Relaxed crystal structures

Al3(CN2)3N (R3), relaxed in r2SCAN:
{"group": "R3", "cell": {"a": 13.928, "c": 3.195}, "sites": [["N", "3a", 0, 0, 0.01], ["Al", "9b", 0.1114, 0.9728, -0.0059], ["N", "9b", 0.1208, 0.9014, 0.4906], ["C", "9b", 0.1787, 0.8563, 0.5497], ["N", "9b", 0.2314, 0.8134, 0.6289]]}

Al2(CN2)3 (Imm2), relaxed in r2SCAN:
{"group": "Imm2", "cell": {"a": 17.124, "b": 3.211, "c": 9.122}, "sites": [["C", "2a", 0, 0, 0], ["N", "4c", 0.0704, 0, 0.0014], ["Al", "4c", 0.1714, 0, -0.026], ["N", "4c", 0.2964, 0, 0.3787], ["C", "4c", 0.26, 0, 0.2587], ["N", "4c", 0.2265, 0, 0.1461]]}

Ti2(CN2)N2 (Immm), relaxed in r2SCAN:
{"group": "Immm", "cell": {"a": 3.969, "b": 3.116, "c": 14.022}, "sites": [["C", "2a", 0, 0, 0], ["N", "4i", 0, 0, 0.0869], ["Ti", "4j", 0.5, 0, 0.3058], ["N", "4i", 0, 0, 0.2812]]}

Ti3(CN2)N3 (Pmmm), relaxed in r2SCAN:
{"group": "Pmmm", "cell": {"a": 4.011, "b": 3.064, "c": 8.441}, "sites": [["C", "1a", 0, 0, 0], ["N", "2q", 0, 0, 0.1441], ["Ti", "2r", 0, 0.5, 0.3159], ["N", "2t", 0.5, 0.5, 0.3391], ["Ti", "1d", 0.5, 0, 0.5], ["N", "1c", 0, 0, 0.5]]}

Ti2(CN2)N2 (I4/mmm), relaxed in r2SCAN:
{"group": "I4/mmm", "cell": {"a": 3.76, "c": 15.103}, "sites": [["C", "2a", 0, 0, 0], ["N", "4e", 0, 0, 0.0802], ["Ti", "4e", 0, 0, 0.2051], ["N", "4d", 0, 0.5, 0.25]]}

Ti6N7 (R-3), relaxed in r2SCAN:
{"group": "R-3", "cell": {"a": 7.856, "c": 7.262}, "sites": [["Ti", "18f", 0.4267, 0.1489, 0.0059], ["N", "18f", 0.0489, 0.2485, 0.1708], ["N", "3b", 0, 0, 0.5]]}

AlN (Cmc21), relaxed in r2SCAN:
{"group": "Cmc2_1", "cell": {"a": 3.108, "b": 26.906, "c": 5.031}, "sites": [["Al", "4a", 0, 0.0337, 0.003], ["N", "4a", 0, 0.0333, 0.3796], ["Al", "4a", 0, 0.5651, 0.5], ["N", "4a", 0, 0.5652, 0.8826], ["Al", "4a", 0, 0.6351, 0.8638], ["N", "4a", 0, 0.635, 0.4816], ["Al", "4a", 0, 0.1667, 0.3618], ["N", "4a", 0, 0.167, -0.0153], ["Al", "4a", 0, 0.2337, 0.8623], ["N", "4a", 0, 0.2335, 0.483]]}
